Relaxed surfaces of V5Al17 (I4/mmm)

Miller indices refer to the conventional cell with roughly a = 3.8 Å, c = 46.3 Å. A slab's termination, or an adsorbate's site, needn't be the most stable one. Unless it was free, the lattice is the bulk crystal's, which may come from another functional.

A (118) slab (85 Al and 25 V atoms), relaxed in r2SCAN with the first 40 atoms held:
110
Lattice="5.3191 0 0 2.6595 25.4359 0 0 0 26.331" pbc="T T F"
Al 3.989 24.521 11.106
Al 6.649 24.521 11.106
Al 2.66 22.099 11.455
V 5.319 22.099 11.455
Al 3.989 19.677 11.804
Al 6.649 19.677 11.804
Al 1.33 7.627 12.112
Al 3.989 7.627 12.112
V 5.319 17.247 12.149
Al 2.66 17.257 12.154
Al 2.66 5.259 12.485
V 5.319 5.258 12.484
Al 3.989 14.83 12.5
Al 6.649 14.83 12.5
Al 1.33 2.82 12.826
Al 3.989 2.82 12.826
Al 2.66 12.391 12.841
V 5.319 12.392 12.841
Al 2.66 0.393 13.172
V 5.319 0.403 13.177
Al 1.33 10.022 13.214
Al 3.989 10.022 13.214
Al 3.989 23.409 13.522
Al 6.649 23.409 13.522
V 2.66 20.987 13.871
Al 5.319 20.987 13.871
Al 3.989 18.565 14.22
Al 6.649 18.565 14.22
Al 1.33 6.515 14.527
Al 3.989 6.515 14.527
V 2.66 16.135 14.565
Al 5.319 16.145 14.569
V 2.66 4.146 14.9
Al 5.319 4.146 14.901
Al 3.989 13.717 14.916
Al 6.649 13.717 14.916
Al 1.33 1.708 15.242
Al 3.989 1.708 15.242
V 2.66 11.28 15.257
Al 5.319 11.279 15.257
Al 1.293 9.768 7.296
Al 4.026 9.768 7.296
Al 2.66 19.415 7.257
Al 2.66 7.393 7.47
V 5.319 19.364 7.487
Al 4.038 17.071 7.669
Al 6.601 17.071 7.669
V 5.319 7.455 7.806
Al 2.66 14.704 7.836
Al 1.285 5.039 7.96
Al 4.034 5.039 7.96
V 5.319 14.649 8.142
Al 2.66 2.596 8.19
Al 1.305 12.379 8.194
Al 4.014 12.379 8.194
V 5.319 2.591 8.482
Al 1.284 0.223 8.653
Al 4.035 0.223 8.653
Al 5.319 23.255 8.915
V 2.66 23.211 9.163
Al 3.99 20.83 9.274
Al 6.648 20.83 9.274
Al 1.341 8.669 9.685
Al 3.978 8.669 9.685
V 2.66 18.31 9.786
Al 5.319 18.363 9.801
V 2.66 6.341 10.094
Al 5.319 6.295 10.091
Al 3.985 15.928 10.078
Al 6.653 15.928 10.078
Al 1.336 3.9 10.395
Al 3.983 3.9 10.395
V 2.66 13.478 10.387
Al 5.319 13.489 10.425
Al 1.335 11.137 10.712
Al 3.984 11.137 10.712
V 2.66 1.505 10.772
Al 5.319 1.469 10.786
Al 1.344 8.936 15.64
Al 3.975 8.936 15.64
V 5.319 24.734 15.574
Al 2.66 24.753 15.553
Al 3.998 22.332 15.952
Al 6.64 22.332 15.952
Al 2.66 19.941 16.249
V 5.319 19.925 16.245
Al 3.986 17.493 16.611
Al 6.652 17.493 16.611
V 5.319 15.086 16.993
Al 1.308 5.26 17.092
Al 4.011 5.26 17.092
Al 2.66 14.938 17.138
V 5.319 2.986 17.179
Al 4.035 12.551 17.386
Al 6.603 12.551 17.386
Al 2.66 2.925 17.471
V 5.319 10.149 17.528
Al 1.285 0.55 17.692
Al 4.034 0.55 17.692
Al 2.66 10.208 17.871
V 2.66 23.646 17.867
Al 1.293 7.844 18.03
Al 4.026 7.844 18.03
Al 5.319 23.629 18.153
Al 3.943 21.204 18.389
Al 6.695 21.204 18.389
V 2.66 18.823 18.539
Al 5.319 18.883 18.806
Al 3.991 16.486 18.989
Al 6.647 16.486 18.989

A (001) slab (17 Al and 5 V atoms), relaxed in r2SCAN:
22
Lattice="3.7611 0 0 0 3.7611 0 0 0 35.0277" pbc="T T F"
Al 1.881 0 7.27
Al 0 1.881 7.27
V 0 0 9.273
Al 1.881 1.881 9.303
Al 1.881 0 11.359
Al 0 1.881 11.359
Al 0 0 13.417
V 1.881 1.881 13.397
Al 1.881 0 15.463
Al 0 1.881 15.463
V 0 0 17.514
Al 1.881 1.881 17.514
Al 1.881 0 19.565
Al 0 1.881 19.565
Al 0 0 21.611
V 1.881 1.881 21.631
Al 1.881 0 23.669
Al 0 1.881 23.669
Al 1.881 1.881 25.725
V 0 0 25.755
Al 1.881 0 27.758
Al 0 1.881 27.758

A (118) slab (85 Al and 25 V atoms), relaxed in r2SCAN:
110
Lattice="5.3191 0 0 2.6595 25.4359 0 0 0 26.3127" pbc="T T F"
Al 1.33 3.712 7.113
Al 3.989 3.712 7.113
Al 5.319 1.306 7.39
Al 5.319 12.948 7.415
V 2.66 1.387 7.674
V 2.66 12.821 7.668
Al 1.317 10.598 7.941
Al 4.002 10.598 7.941
Al 4.034 24.431 7.888
Al 6.604 24.431 7.888
Al 2.66 21.981 8.175
Al 1.317 7.756 8.348
Al 4.002 7.756 8.348
V 5.319 21.972 8.465
Al 4.038 19.59 8.64
Al 6.6 19.59 8.64
Al 2.66 5.382 8.823
Al 2.66 17.131 8.948
V 5.319 5.249 9.02
V 5.319 17.073 9.201
Al 3.981 14.599 9.264
Al 6.657 14.599 9.264
Al 1.336 2.786 9.529
Al 3.983 2.786 9.529
Al 2.66 0.328 9.999
V 5.319 0.36 9.996
Al 2.66 12.01 10.017
V 5.319 11.99 10.016
Al 3.983 23.356 10.347
Al 6.655 23.356 10.347
Al 1.327 9.607 10.439
Al 3.992 9.607 10.439
V 2.66 20.926 10.75
Al 5.319 20.899 10.778
Al 1.333 6.709 10.874
Al 3.986 6.709 10.874
Al 3.99 18.462 11.087
Al 6.648 18.462 11.087
Al 5.319 4.274 11.447
V 2.66 4.328 11.485
Al 5.319 15.948 11.46
V 2.66 16.016 11.496
Al 3.999 13.548 11.858
Al 6.639 13.548 11.858
Al 1.322 1.796 11.979
Al 3.997 1.796 11.979
V 2.66 11.002 12.414
Al 5.319 11.029 12.402
Al 2.66 24.773 12.401
V 5.319 24.802 12.426
Al 3.991 22.336 12.798
Al 6.648 22.336 12.798
Al 1.323 8.595 12.92
Al 3.996 8.595 12.92
Al 2.66 19.874 13.156
V 5.319 19.874 13.156
Al 1.336 5.718 13.393
Al 3.983 5.718 13.393
Al 3.991 17.412 13.515
Al 6.648 17.412 13.515
Al 2.66 3.284 13.911
V 5.319 3.311 13.898
V 5.319 14.946 13.886
Al 2.66 14.976 13.912
Al 1.338 12.517 14.334
Al 3.982 12.517 14.334
Al 1.34 0.765 14.455
Al 3.979 0.765 14.455
V 5.319 9.985 14.828
V 2.66 23.732 14.817
Al 2.66 10.039 14.865
Al 5.319 23.801 14.853
Al 3.99 21.286 15.226
Al 6.648 21.286 15.226
Al 1.326 7.603 15.439
Al 3.993 7.603 15.439
Al 5.319 18.85 15.535
V 2.66 18.822 15.563
Al 1.333 4.706 15.874
Al 3.986 4.706 15.874
Al 3.983 16.393 15.965
Al 6.655 16.393 15.965
V 2.66 2.322 16.297
Al 5.319 2.303 16.295
V 2.66 13.952 16.317
Al 5.319 13.985 16.314
Al 1.324 11.527 16.784
Al 3.995 11.527 16.784
Al 3.981 25.15 17.049
Al 6.657 25.15 17.049
V 5.319 22.676 17.112
V 2.66 9.064 17.293
Al 2.66 22.618 17.365
Al 5.319 8.93 17.489
Al 4.038 20.158 17.672
Al 6.6 20.158 17.672
V 5.319 17.776 17.848
Al 1.343 6.557 17.964
Al 3.977 6.557 17.964
Al 2.66 17.767 18.138
Al 1.343 3.715 18.372
Al 3.976 3.715 18.372
Al 4.034 15.318 18.425
Al 6.604 15.318 18.425
V 5.319 1.492 18.645
V 5.319 12.926 18.638
Al 2.66 1.365 18.898
Al 2.66 13.006 18.923
Al 1.329 10.6 19.2
Al 3.99 10.6 19.2

A (116) slab (85 Al and 25 V atoms), relaxed in r2SCAN with the first 50 atoms held:
110
Lattice="5.3191 0 0 0 24.4432 0 0 0 28.4732" pbc="T T F"
Al 1.33 16.445 11.552
Al 3.989 16.445 11.552
Al 1.33 0.639 11.721
Al 3.989 0.639 11.721
Al 1.33 9.239 11.877
Al 3.989 9.239 11.877
Al 0 14.052 12.132
V 2.66 14.053 12.133
V 0 22.707 12.308
Al 2.66 22.707 12.308
Al 0 6.919 12.483
V 2.66 6.918 12.483
Al 1.33 11.732 12.738
Al 3.989 11.732 12.738
Al 1.33 20.331 12.894
Al 3.989 20.331 12.894
Al 1.33 4.526 13.063
Al 3.989 4.526 13.063
V 0 17.947 13.478
Al 2.66 17.958 13.481
Al 0 2.145 13.648
V 2.66 2.155 13.652
Al 1.33 15.577 14.066
Al 3.989 15.577 14.066
Al 1.33 24.215 14.235
Al 3.989 24.215 14.235
Al 1.33 8.371 14.391
Al 3.989 8.371 14.391
V 0 13.184 14.647
Al 2.66 13.184 14.646
Al 0 21.839 14.822
V 2.66 21.839 14.822
V 0 6.05 14.997
Al 2.66 6.051 14.997
Al 1.33 10.863 15.252
Al 3.989 10.863 15.252
Al 1.33 19.463 15.408
Al 3.989 19.463 15.408
Al 1.33 3.658 15.577
Al 3.989 3.658 15.577
Al 0 17.09 15.995
V 2.66 17.079 15.992
V 0 1.287 16.165
Al 2.66 1.277 16.162
Al 1.33 14.708 16.58
Al 3.989 14.708 16.58
Al 1.33 23.346 16.749
Al 3.989 23.346 16.749
Al 1.33 7.503 16.905
Al 3.989 7.503 16.905
Al 2.66 24.386 7.242
V 0 24.299 7.506
Al 1.286 22.045 7.885
Al 4.033 22.045 7.885
Al 2.66 19.64 8.313
V 0 19.654 8.6
Al 1.284 17.344 8.998
Al 4.035 17.344 8.998
Al 1.289 1.422 9.16
Al 4.03 1.422 9.16
Al 1.292 10.064 9.377
Al 4.027 10.064 9.377
Al 2.66 15.007 9.457
Al 2.66 7.731 9.788
V 0 14.98 9.752
Al 0 23.507 9.887
V 2.66 23.495 9.879
V 0 7.832 10.113
Al 1.309 12.725 10.064
Al 4.01 12.725 10.064
Al 1.338 21.149 10.382
Al 3.981 21.149 10.382
Al 1.287 5.448 10.504
Al 4.032 5.448 10.504
Al 2.66 3.078 10.922
Al 0 18.784 11.009
V 2.66 18.804 10.986
V 0 3.014 11.163
V 2.66 12.324 17.13
Al 0 12.364 17.131
V 0 20.981 17.313
Al 0 5.206 17.499
V 2.66 5.212 17.534
Al 2.66 20.899 17.533
Al 1.341 10.039 17.768
Al 3.978 10.039 17.768
Al 1.288 18.535 17.975
Al 4.031 18.535 17.975
Al 1.335 2.822 18.092
Al 3.984 2.822 18.092
V 0 16.197 18.368
Al 0 0.463 18.582
V 2.66 0.481 18.59
Al 2.66 16.226 18.658
Al 1.285 13.827 19.123
Al 4.034 13.827 19.123
Al 1.288 22.55 19.302
Al 4.031 22.55 19.302
V 0 11.441 19.517
Al 1.308 6.541 19.582
Al 4.011 6.541 19.582
Al 2.66 11.543 19.843
V 0 4.286 19.891
Al 2.66 4.259 20.198
Al 1.293 9.208 20.267
Al 4.026 9.208 20.267
Al 1.287 1.896 20.591
Al 4.033 1.896 20.591
V 0 24.097 20.962
Al 2.66 24.006 21.23

A (116) slab (85 Al and 25 V atoms), relaxed in r2SCAN with the first 40 atoms held:
110
Lattice="5.3191 0 0 0 24.4432 0 0 0 26.9732" pbc="T T F"
V 0 17.947 11.394
Al 2.66 17.958 11.398
Al 0 2.145 11.564
V 2.66 2.155 11.568
Al 1.33 15.577 11.982
Al 3.989 15.577 11.982
Al 1.33 24.215 12.152
Al 3.989 24.215 12.152
Al 1.33 8.371 12.308
Al 3.989 8.371 12.308
V 0 13.184 12.563
Al 2.66 13.184 12.563
Al 0 21.839 12.738
V 2.66 21.839 12.738
V 0 6.05 12.913
Al 2.66 6.051 12.913
Al 1.33 10.863 13.168
Al 3.989 10.863 13.168
Al 1.33 19.463 13.324
Al 3.989 19.463 13.324
Al 1.33 3.658 13.494
Al 3.989 3.658 13.494
Al 0 17.09 13.912
V 2.66 17.079 13.908
V 0 1.287 14.082
Al 2.66 1.277 14.078
Al 1.33 14.708 14.496
Al 3.989 14.708 14.496
Al 1.33 23.346 14.665
Al 3.989 23.346 14.665
Al 1.33 7.503 14.822
Al 3.989 7.503 14.822
Al 0 12.316 15.077
V 2.66 12.316 15.077
V 0 20.971 15.252
Al 2.66 20.971 15.252
Al 0 5.183 15.427
V 2.66 5.182 15.427
Al 1.33 9.995 15.682
Al 3.989 9.995 15.682
Al 1.292 10.046 7.309
Al 4.027 10.046 7.309
Al 2.66 15.041 7.438
Al 2.66 7.696 7.709
V 0 14.937 7.689
Al 0 23.478 7.656
V 2.66 23.442 7.886
V 0 7.789 8.036
Al 1.308 12.724 7.984
Al 4.011 12.724 7.984
Al 1.38 21.176 8.298
Al 3.939 21.176 8.298
Al 1.281 5.404 8.424
Al 4.038 5.404 8.424
Al 0 18.83 8.744
Al 2.66 3.028 8.908
V 2.66 18.809 9.001
V 0 3.036 9.178
Al 1.324 16.484 9.382
Al 3.995 16.484 9.382
Al 1.331 0.664 9.51
Al 3.988 0.664 9.51
Al 1.338 9.176 9.792
Al 3.981 9.176 9.792
V 2.66 13.997 10.058
Al 0 14.075 10.073
V 0 22.649 10.275
Al 2.66 22.7 10.288
Al 0 6.855 10.426
V 2.66 6.905 10.428
Al 1.334 11.728 10.579
Al 3.985 11.728 10.579
Al 1.323 20.309 10.812
Al 3.996 20.309 10.812
Al 1.337 4.508 10.969
Al 3.982 4.508 10.969
Al 1.32 18.614 15.873
Al 3.999 18.614 15.873
Al 1.335 2.798 16.015
Al 3.984 2.798 16.015
V 0 16.229 16.37
Al 2.66 16.276 16.385
V 2.66 0.444 16.547
Al 0 0.456 16.549
Al 1.33 13.869 16.976
Al 3.989 13.869 16.976
Al 1.328 22.511 17.151
Al 3.991 22.511 17.151
Al 1.311 6.497 17.494
Al 4.008 6.497 17.494
V 0 11.48 17.591
Al 2.66 11.406 17.721
V 0 4.256 17.805
V 2.66 20.176 17.78
Al 0 20.038 17.932
Al 2.66 4.228 18.11
Al 1.297 9.111 18.178
Al 4.022 9.111 18.178
Al 1.374 17.693 18.426
Al 3.945 17.693 18.426
Al 1.284 1.9 18.563
Al 4.035 1.9 18.563
V 2.66 15.352 18.756
V 0 24.009 18.944
Al 0 15.442 19.045
Al 2.66 24.098 19.206
Al 1.329 13.074 19.439
Al 3.99 13.074 19.439
Al 1.334 21.745 19.623
Al 3.985 21.745 19.623

A (116) slab (85 Al and 25 V atoms), relaxed in r2SCAN with the first 38 atoms held:
110
Lattice="5.3191 0 0 0 24.4432 0 0 0 26.9628" pbc="T T F"
Al 1.33 11.732 11.398
Al 3.989 11.732 11.398
Al 1.33 20.331 11.554
Al 3.989 20.331 11.554
Al 1.33 4.526 11.723
Al 3.989 4.526 11.723
V 0 17.947 12.138
Al 2.66 17.958 12.141
Al 0 2.145 12.308
V 2.66 2.155 12.311
Al 1.33 15.577 12.726
Al 3.989 15.577 12.726
Al 1.33 24.215 12.895
Al 3.989 24.215 12.895
Al 1.33 8.371 13.051
Al 3.989 8.371 13.051
V 0 13.184 13.306
Al 2.66 13.184 13.306
Al 0 21.839 13.481
V 2.66 21.839 13.481
V 0 6.05 13.656
Al 2.66 6.051 13.657
Al 1.33 10.863 13.912
Al 3.989 10.863 13.912
Al 1.33 19.463 14.068
Al 3.989 19.463 14.068
Al 1.33 3.658 14.237
Al 3.989 3.658 14.237
Al 0 17.09 14.655
V 2.66 17.079 14.651
V 0 1.287 14.825
Al 2.66 1.277 14.822
Al 1.33 14.708 15.24
Al 3.989 14.708 15.24
Al 1.33 23.346 15.409
Al 3.989 23.346 15.409
Al 1.33 7.503 15.565
Al 3.989 7.503 15.565
Al 0 3.763 7.214
V 2.66 3.737 7.461
Al 1.333 17.255 7.777
Al 3.986 17.255 7.777
Al 1.376 1.469 7.88
Al 3.943 1.469 7.88
Al 1.296 10.053 8.059
Al 4.023 10.053 8.059
Al 2.66 14.923 8.137
Al 0 23.537 8.325
V 0 14.974 8.424
Al 2.66 7.733 8.475
V 2.66 23.546 8.616
Al 1.305 12.694 8.736
Al 4.014 12.694 8.736
V 0 7.818 8.761
Al 1.378 21.244 8.989
Al 3.941 21.244 8.989
Al 1.327 5.396 9.069
Al 3.992 5.396 9.069
Al 0 18.92 9.498
V 2.66 18.777 9.631
V 0 2.964 9.855
Al 2.66 2.991 9.861
Al 1.325 16.436 10.238
Al 3.994 16.436 10.238
Al 1.323 0.609 10.39
Al 3.996 0.609 10.39
Al 1.34 9.201 10.548
Al 3.979 9.201 10.548
Al 0 14.036 10.807
V 2.66 14.017 10.801
V 0 22.695 10.999
Al 2.66 22.673 11.009
Al 0 6.851 11.127
V 2.66 6.933 11.176
V 2.66 12.302 15.787
Al 0 12.383 15.836
V 0 20.982 15.964
Al 2.66 21.005 15.954
Al 0 5.199 16.156
V 2.66 5.218 16.162
Al 1.34 10.034 16.415
Al 3.979 10.034 16.415
Al 1.323 18.625 16.573
Al 3.996 18.625 16.573
Al 1.325 2.798 16.725
Al 3.994 2.798 16.725
Al 2.66 16.244 17.101
V 0 16.271 17.108
V 2.66 0.458 17.332
Al 0 0.315 17.465
Al 1.327 13.839 17.894
Al 3.992 13.839 17.894
Al 1.378 22.433 17.974
Al 3.941 22.433 17.974
Al 1.305 6.54 18.227
Al 4.014 6.54 18.227
V 0 11.416 18.202
V 2.66 20.132 18.346
V 0 4.26 18.539
Al 2.66 11.502 18.488
Al 0 20.141 18.638
Al 2.66 4.311 18.826
Al 1.296 9.182 18.904
Al 4.023 9.182 18.904
Al 1.376 17.765 19.083
Al 3.943 17.765 19.083
Al 1.333 1.979 19.185
Al 3.986 1.979 19.185
V 2.66 15.497 19.502
Al 0 15.472 19.749

A (101) slab (51 Al and 15 V atoms), relaxed in r2SCAN with the first 24 atoms held:
66
Lattice="3.7611 0 0 -1.8806 23.1808 0 0 0 25.6444" pbc="T T F"
Al 1.881 12.523 10.867
Al 0 14.512 11.029
Al 1.881 16.577 11.197
V 0 18.62 11.363
Al 1.881 20.676 11.53
Al 0 22.723 11.697
Al 0 1.59 11.864
V 1.881 3.646 12.031
Al 0 5.688 12.197
Al 1.881 7.753 12.365
Al 0 9.742 12.527
Al 0 12.37 12.741
V 1.881 14.36 12.903
Al 0 16.425 13.071
Al 1.881 18.478 13.238
Al 0 20.523 13.405
V 1.881 22.571 13.571
Al 1.881 1.437 13.738
Al 0 3.482 13.905
Al 1.881 5.535 14.072
V 0 7.6 14.24
Al 1.881 9.59 14.402
Al 1.881 12.218 14.616
Al 0 14.207 14.778
Al 0 15.05 7.401
Al 1.881 16.985 7.427
V 0 18.919 7.742
Al 1.881 20.902 7.728
Al 0 23.046 8.005
Al 0 2.001 8.079
V 1.881 3.956 8.418
Al 0 5.929 8.402
Al 1.881 8.039 8.631
Al 0 10.068 8.685
Al 0 12.728 8.798
V 1.881 14.715 9.22
Al 0 16.764 9.367
Al 1.881 18.802 9.506
Al 0 20.847 9.627
V 1.881 22.879 9.841
Al 1.881 1.748 9.968
Al 0 3.8 10.175
Al 1.881 5.87 10.303
V 0 7.917 10.531
Al 1.881 9.869 10.625
Al 1.881 16.282 14.98
V 0 18.311 15.092
Al 1.881 20.357 15.298
Al 0 22.409 15.428
Al 0 1.273 15.622
V 1.881 3.303 15.725
Al 0 5.318 15.946
Al 1.881 7.41 16.128
Al 0 9.416 16.566
Al 0 12.307 16.571
V 1.881 14.076 16.557
Al 0 16.05 16.863
Al 1.881 18.2 16.944
Al 0 20.292 17.206
V 1.881 22.262 17.189
Al 1.881 1.025 17.515
Al 0 3.147 17.577
Al 1.881 5.164 17.833
V 0 7.053 17.888
Al 1.881 11.221 17.873
Al 1.881 8.748 18.548

A (105) slab (51 Al and 15 V atoms), relaxed in r2SCAN with the first 24 atoms held:
66
Lattice="3.7611 0 0 -1.8806 24.9445 0 0 0 24.817" pbc="T T F"
Al 1.881 24.494 10.57
Al 0 19.982 10.764
Al 1.881 15.47 10.958
Al 0 5.935 11.138
Al 0 10.934 11.142
Al 1.881 1.458 11.346
Al 1.881 21.885 11.538
Al 0 17.371 11.731
Al 1.881 12.853 11.923
V 0 3.377 12.127
Al 0 8.377 12.132
V 0 23.796 12.316
V 1.881 19.273 12.506
V 0 14.751 12.695
Al 1.881 5.226 12.88
V 1.881 10.226 12.884
Al 0 0.749 13.088
Al 0 21.176 13.28
Al 1.881 16.662 13.473
Al 0 12.144 13.665
Al 1.881 2.668 13.869
Al 1.881 7.668 13.873
Al 1.881 23.076 14.053
Al 0 18.564 14.247
Al 0 21.601 7.419
Al 1.881 17.066 7.608
Al 0 12.661 7.792
Al 1.881 2.995 7.88
Al 1.881 23.418 8.019
Al 0 7.625 8.085
Al 0 18.875 8.233
Al 0 10.132 8.406
Al 1.881 14.397 8.439
V 0 4.74 8.737
V 1.881 0.174 8.902
V 1.881 20.652 9.047
V 0 16.197 9.212
Al 1.881 6.427 9.32
Al 0 2.079 9.45
V 1.881 11.779 9.422
Al 0 22.608 9.83
Al 1.881 18.102 10.019
Al 1.881 9.092 10.128
Al 0 13.611 10.23
Al 1.881 4.005 10.39
Al 1.881 14.069 14.433
Al 0 9.59 14.617
Al 0 24.936 14.782
Al 0 4.506 14.889
Al 1.881 20.443 14.983
Al 0 16.021 15.339
Al 1.881 11.513 15.54
V 0 1.825 15.583
Al 0 7.168 15.689
V 0 22.363 15.765
V 1.881 17.939 15.911
V 0 13.395 16.096
V 1.881 8.858 16.276
Al 1.881 3.455 16.61
Al 1.881 24.13 16.57
Al 0 19.624 16.794
Al 1.881 5.964 16.916
Al 1.881 15.094 16.918
Al 0 10.601 17.114
Al 1.881 0.918 17.22
Al 1.881 21.422 17.399

A (103) slab (51 Al and 15 V atoms), relaxed in r2SCAN with the first 26 atoms held:
66
Lattice="3.7611 0 0 -1.8806 23.7832 0 0 0 26.368" pbc="T T F"
Al 1.881 14.671 11.171
Al 0 23.102 11.294
Al 0 7.711 11.407
V 0 16.661 11.657
Al 0 1.312 11.78
Al 0 10.273 12.033
Al 1.881 18.665 12.146
Al 1.881 3.313 12.269
V 1.881 12.212 12.506
Al 0 20.661 12.633
V 0 5.326 12.761
Al 0 14.224 12.998
Al 1.881 22.656 13.121
Al 1.881 7.265 13.234
Al 1.881 16.226 13.486
V 1.881 0.877 13.61
Al 1.881 9.827 13.86
Al 0 18.219 13.973
Al 0 2.867 14.096
Al 0 11.765 14.333
V 1.881 20.214 14.46
Al 1.881 4.881 14.588
Al 1.881 13.778 14.824
Al 0 22.21 14.948
Al 0 6.819 15.061
V 0 15.769 15.311
Al 1.881 6.764 7.38
Al 1.881 15.712 7.572
Al 0 8.675 7.685
Al 0 11.377 8.121
V 0 17.561 8.157
Al 1.881 19.506 8.445
Al 1.881 4.297 8.618
V 1.881 13.128 8.918
Al 0 21.533 9.047
V 0 6.237 9.197
Al 0 15.06 9.264
Al 1.881 23.626 9.445
Al 1.881 8.154 9.602
Al 1.881 17.106 9.869
V 1.881 1.727 10.033
Al 1.881 10.753 10.047
Al 0 3.669 10.317
Al 0 19.124 10.312
Al 0 12.647 10.653
V 1.881 21.097 10.848
Al 1.881 5.735 10.95
Al 0 0.457 15.416
Al 0 9.382 15.688
Al 1.881 17.779 15.821
Al 1.881 2.512 16.01
V 1.881 11.326 16.087
V 0 4.446 16.326
Al 0 19.775 16.269
Al 0 13.279 16.654
Al 1.881 21.764 16.735
Al 1.881 6.236 17.059
Al 1.881 15.419 17.102
V 1.881 -0.001 17.171
Al 1.881 8.911 17.625
Al 0 1.948 17.732
Al 0 17.431 17.71
Al 0 10.789 17.9
V 1.881 19.377 17.984
Al 0 21.256 18.609
Al 1.881 23.232 18.91

A (114) slab (68 Al and 20 V atoms), relaxed in r2SCAN with the first 36 atoms held:
88
Lattice="5.3191 0 0 2.6595 23.7088 0 0 0 24.8408" pbc="T T F"
Al 3.989 12.244 10.542
Al 6.649 12.244 10.542
Al 2.66 18.514 10.621
V 5.319 18.503 10.619
Al 1.33 1.107 10.707
Al 3.989 1.107 10.707
V 2.66 7.431 10.799
Al 5.319 7.432 10.799
Al 3.989 16.208 11.455
Al 6.649 16.208 11.455
V 2.66 22.515 11.542
Al 5.319 22.515 11.542
Al 1.33 5.114 11.63
Al 3.989 5.114 11.63
Al 2.66 13.89 12.286
V 5.319 13.891 12.286
Al 3.989 20.215 12.377
Al 6.649 20.215 12.377
V 2.66 2.819 12.466
Al 5.319 2.808 12.463
Al 1.33 9.078 12.542
Al 3.989 9.078 12.542
Al 1.33 11.647 13.134
Al 3.989 11.647 13.134
V 2.66 17.907 13.21
Al 5.319 17.918 13.213
Al 1.33 0.51 13.299
Al 3.989 0.51 13.299
Al 2.66 6.835 13.391
V 5.319 6.834 13.39
Al 3.989 15.612 14.047
Al 6.649 15.612 14.047
Al 2.66 21.919 14.134
V 5.319 21.919 14.134
Al 1.33 4.517 14.222
Al 3.989 4.517 14.222
Al 5.319 3.909 7.219
Al 1.302 10.169 7.335
Al 4.017 10.169 7.335
V 2.66 3.9 7.465
Al 3.976 12.825 7.931
Al 6.662 12.825 7.931
Al 5.319 19.047 7.924
Al 1.378 1.692 8.119
Al 3.941 1.692 8.119
Al 2.66 7.933 8.052
V 2.66 19.033 8.181
V 5.319 8.075 8.321
Al 3.946 16.821 8.816
Al 6.692 16.821 8.816
Al 2.66 23.106 8.825
Al 1.326 5.704 8.913
Al 3.993 5.704 8.913
V 5.319 23.126 9.076
Al 5.319 14.566 9.534
V 2.66 14.422 9.688
Al 3.99 20.828 9.66
Al 6.648 20.828 9.66
Al 2.66 3.408 9.935
V 5.319 3.376 9.932
Al 1.341 9.654 9.934
Al 3.978 9.654 9.934
V 2.66 13.31 14.788
Al 5.319 13.313 14.809
Al 3.989 19.628 14.945
Al 6.649 19.628 14.945
V 5.319 2.26 15.064
Al 2.66 2.133 15.197
Al 1.344 8.43 15.275
Al 3.975 8.43 15.275
V 5.319 17.371 15.796
V 2.66 6.173 15.863
Al 1.324 11.096 15.881
Al 3.996 11.096 15.881
Al 2.66 17.259 15.944
Al 3.941 23.589 15.955
Al 6.697 23.589 15.955
Al 5.319 6.262 16.121
Al 4.033 14.984 16.648
Al 6.605 14.984 16.648
V 2.66 21.304 16.588
Al 1.325 3.97 16.745
Al 3.994 3.97 16.745
Al 5.319 21.413 16.85
V 5.319 12.819 17.278
Al 3.992 19.11 17.48
Al 6.646 19.11 17.48
Al 2.66 12.786 17.597

A (107) slab (68 Al and 20 V atoms), relaxed in r2SCAN with the first 37 atoms held:
88
Lattice="3.7611 0 0 -1.8806 26.5914 0 0 0 28.429" pbc="T T F"
Al 0 9.911 11.564
V 1.881 2.677 11.77
Al 0 21.647 11.757
Al 1.881 14.412 11.963
V 0 7.188 12.176
Al 1.881 0.011 12.416
Al 0 18.915 12.365
V 1.881 11.696 12.581
Al 1.881 23.381 12.745
Al 0 4.477 12.796
V 0 16.204 12.985
Al 1.881 8.98 13.198
Al 0 1.745 13.404
V 1.881 20.715 13.391
Al 0 13.481 13.597
Al 1.881 6.266 13.816
Al 1.881 17.984 13.999
Al 1.881 25.672 14.05
Al 0 10.765 14.214
Al 1.881 3.546 14.43
Al 0 22.45 14.379
Al 1.881 15.263 14.613
Al 0 8.049 14.832
V 1.881 0.815 15.038
Al 0 19.785 15.025
Al 1.881 12.55 15.231
V 0 5.326 15.444
Al 0 17.053 15.633
Al 0 24.741 15.684
V 1.881 9.834 15.848
Al 1.881 21.519 16.013
Al 0 2.615 16.064
V 0 14.342 16.253
Al 1.881 7.118 16.466
V 1.881 18.853 16.659
Al 1.881 26.474 16.672
Al 0 11.619 16.865
Al 0 4.288 7.126
Al 1.881 9.982 7.478
Al 1.881 7.216 7.881
Al 0 11.818 8.282
Al 0 23.513 8.559
V 1.881 4.599 8.685
Al 1.881 16.424 8.756
Al 1.881 2.105 9.007
V 0 9.011 8.984
Al 0 20.842 9.129
Al 1.881 25.235 9.286
V 1.881 13.459 9.361
Al 0 6.342 9.47
V 0 18.021 9.798
Al 1.881 10.839 9.961
Al 0 3.651 10.158
Al 0 15.289 10.182
V 1.881 22.577 10.203
Al 1.881 8.099 10.542
Al 1.881 19.802 10.604
Al 0 0.938 10.684
Al 0 12.637 10.936
Al 0 24.329 11.085
Al 1.881 5.446 11.179
Al 1.881 17.103 11.347
Al 1.881 4.392 17.087
Al 1.881 16.081 17.248
Al 1.881 23.794 17.345
Al 0 8.903 17.474
Al 0 20.59 17.747
Al 1.881 1.736 17.852
Al 1.881 13.431 17.891
Al 0 6.181 18.072
V 0 25.547 18.23
Al 0 17.875 18.27
Al 1.881 10.689 18.482
V 0 3.543 18.649
Al 0 15.184 18.959
V 1.881 8.024 19.083
Al 0 22.885 19.142
Al 0 0.677 19.306
Al 1.881 19.418 19.418
V 0 12.498 19.472
V 1.881 16.923 19.744
Al 1.881 5.156 19.754
Al 1.881 24.602 19.87
Al 0 9.745 20.137
Al 0 6.926 20.583
Al 1.881 14.327 20.561
Al 1.881 11.602 20.98
Al 0 17.268 21.29
